Relaxed point defects in Mn3Sn2Ge (P6/mmm)

Each is one defect in a periodic cell, named by the atoms that it adds and removes. Nearby atoms may have rearranged, and its site needn't be the most stable one. Unless it was free, the lattice is the bulk crystal's, which may come from another functional.

One Mn vacancy (Ge8Mn23Sn16, net moment 60.8 μB), relaxed in r2SCAN:
47
Lattice="-10.3979 0 0 5.199 -9.0049 0 -2.5995 4.5024 9.2378" pbc="T T T"
Mn -3.916 -6.906 0
Mn -1.28 -6.904 0
Mn 1.322 -6.752 0
Mn 3.878 -6.753 0
Ge -7.796 -4.488 0
Mn -5.199 -4.502 0
Ge -2.602 -4.517 0
Mn 0 -4.502 0
Mn -3.878 -2.252 0
Mn -1.322 -2.253 0
Mn -9.118 -2.101 0
Mn -6.482 -2.099 0
Ge -5.054 0 0
Mn -2.599 0 0
Ge -0.145 0 0
Sn -2.596 -7.547 2.318
Sn 2.598 -7.503 2.31
Sn -5.193 -6.017 2.314
Sn -0.006 -6.014 2.322
Sn -5.205 -2.988 2.314
Sn 0.006 -2.991 2.322
Sn -7.802 -1.458 2.318
Sn -2.598 -1.502 2.31
Mn 3.897 -6.755 4.611
Mn -5.199 -4.502 4.611
Ge -2.595 -4.505 4.601
Mn 0 -4.502 4.624
Ge 2.595 -4.5 4.601
Mn -6.499 -2.251 4.619
Mn -1.3 -2.251 4.619
Mn 1.297 -2.253 4.627
Mn -3.897 -2.249 4.611
Mn -7.798 0 4.627
Ge -5.195 -0.002 4.637
Mn -2.599 0 4.614
Ge -0.004 0.002 4.637
Mn -9.098 2.251 4.619
Mn -6.496 2.253 4.627
Mn -3.899 2.251 4.619
Sn -5.196 -3.045 6.92
Sn -0.002 -3.001 6.927
Sn -7.792 -1.514 6.924
Sn -2.605 -1.512 6.916
Sn -7.805 1.514 6.924
Sn -2.594 1.512 6.916
Sn -10.401 3.045 6.92
Sn -5.197 3.001 6.927

One Sn vacancy (Ge8Mn24Sn15, net moment 62.5 μB), relaxed in r2SCAN:
47
Lattice="-10.3979 0 0 5.199 -9.0049 0 -2.5995 4.5024 9.2378" pbc="T T T"
Mn -1.303 -6.753 0.019
Mn 1.305 -6.753 0.015
Ge -7.792 -4.507 0.027
Ge -2.606 -4.506 0.033
Mn 0 -4.506 0.013
Mn -6.497 -2.255 0.021
Mn -3.9 -2.255 0.019
Mn -9.096 -2.25 0.015
Mn -1.303 -2.25 0.013
Ge -10.399 0.007 0.027
Mn -7.801 0.003 0.021
Ge -5.198 0 0.022
Mn -2.596 0.004 0.015
Sn -2.795 -7.387 2.309
Sn 2.802 -7.387 2.309
Sn 0.003 -6.056 2.309
Sn -5.196 -3.23 2.309
Sn -0.004 -3.004 2.309
Sn -7.756 -1.476 2.309
Sn -2.644 -1.472 2.309
Mn -1.303 -6.753 4.6
Mn 1.305 -6.753 4.604
Ge -7.792 -4.507 4.592
Mn -5.199 -4.505 4.628
Ge -2.606 -4.506 4.586
Mn 0 -4.506 4.606
Mn -6.497 -2.255 4.598
Mn -3.9 -2.255 4.6
Mn -9.096 -2.25 4.604
Mn -1.303 -2.25 4.606
Ge -10.399 0.007 4.592
Mn -7.801 0.003 4.598
Ge -5.198 0 4.597
Mn -2.596 0.004 4.604
Mn -9.1 2.252 4.628
Mn -1.299 2.251 4.634
Sn -5.189 -2.996 6.928
Sn -0.009 -3.007 6.916
Sn -7.796 -1.499 6.925
Sn -2.602 -1.502 6.928
Sn -7.789 1.506 6.928
Sn -2.609 1.495 6.941
Sn -10.396 3.003 6.932
Sn -5.201 3 6.928
Mn -6.501 -2.25 9.229
Mn 1.3 -2.251 9.223
Mn -7.799 -0.002 9.229

One Ge vacancy (Ge7Mn24Sn16, net moment 64.2 μB), relaxed in r2SCAN:
47
Lattice="-10.3979 0 0 5.199 -9.0049 0 -2.5995 4.5024 9.2378" pbc="T T T"
Mn -1.295 -6.751 0
Mn 1.292 -6.751 0
Mn -3.852 -6.673 0
Mn 3.854 -6.674 0
Mn -5.197 -4.495 0
Ge -2.599 -4.502 0
Mn -0.002 -4.51 0
Ge 2.599 -4.502 0
Mn -6.491 -2.253 0
Mn -3.904 -2.254 0
Mn -1.347 -2.332 0
Mn 1.345 -2.33 0
Mn -7.705 0 0
Ge -5.199 0 0
Mn -2.693 0 0
Sn -2.614 -7.512 2.317
Sn 2.615 -7.515 2.311
Sn -5.197 -6.022 2.311
Sn -0.002 -6.004 2.313
Sn -5.197 -3 2.313
Sn -0.002 -2.983 2.311
Sn -7.814 -1.49 2.311
Sn -2.585 -1.493 2.317
Mn 1.301 -6.754 4.604
Mn -5.2 -4.504 4.604
Ge -2.599 -4.502 4.619
Mn 0.001 -4.501 4.604
Ge 2.599 -4.502 4.613
Mn -6.5 -2.251 4.604
Mn -3.899 -2.251 4.619
Mn -1.298 -2.252 4.633
Mn 1.3 -2.251 4.619
Mn -7.799 -0.002 4.633
Ge -5.199 0 4.619
Mn -2.599 0.002 4.633
Ge 0 0 4.624
Mn -9.1 2.252 4.633
Mn -6.499 2.251 4.619
Mn -1.3 2.251 4.619
Sn -5.213 -3.01 6.921
Sn 0.015 -3.012 6.926
Sn -7.797 -1.519 6.926
Sn -2.602 -1.502 6.925
Sn -7.796 1.502 6.925
Sn -2.601 1.519 6.926
Sn -10.413 3.012 6.926
Sn -5.185 3.01 6.921
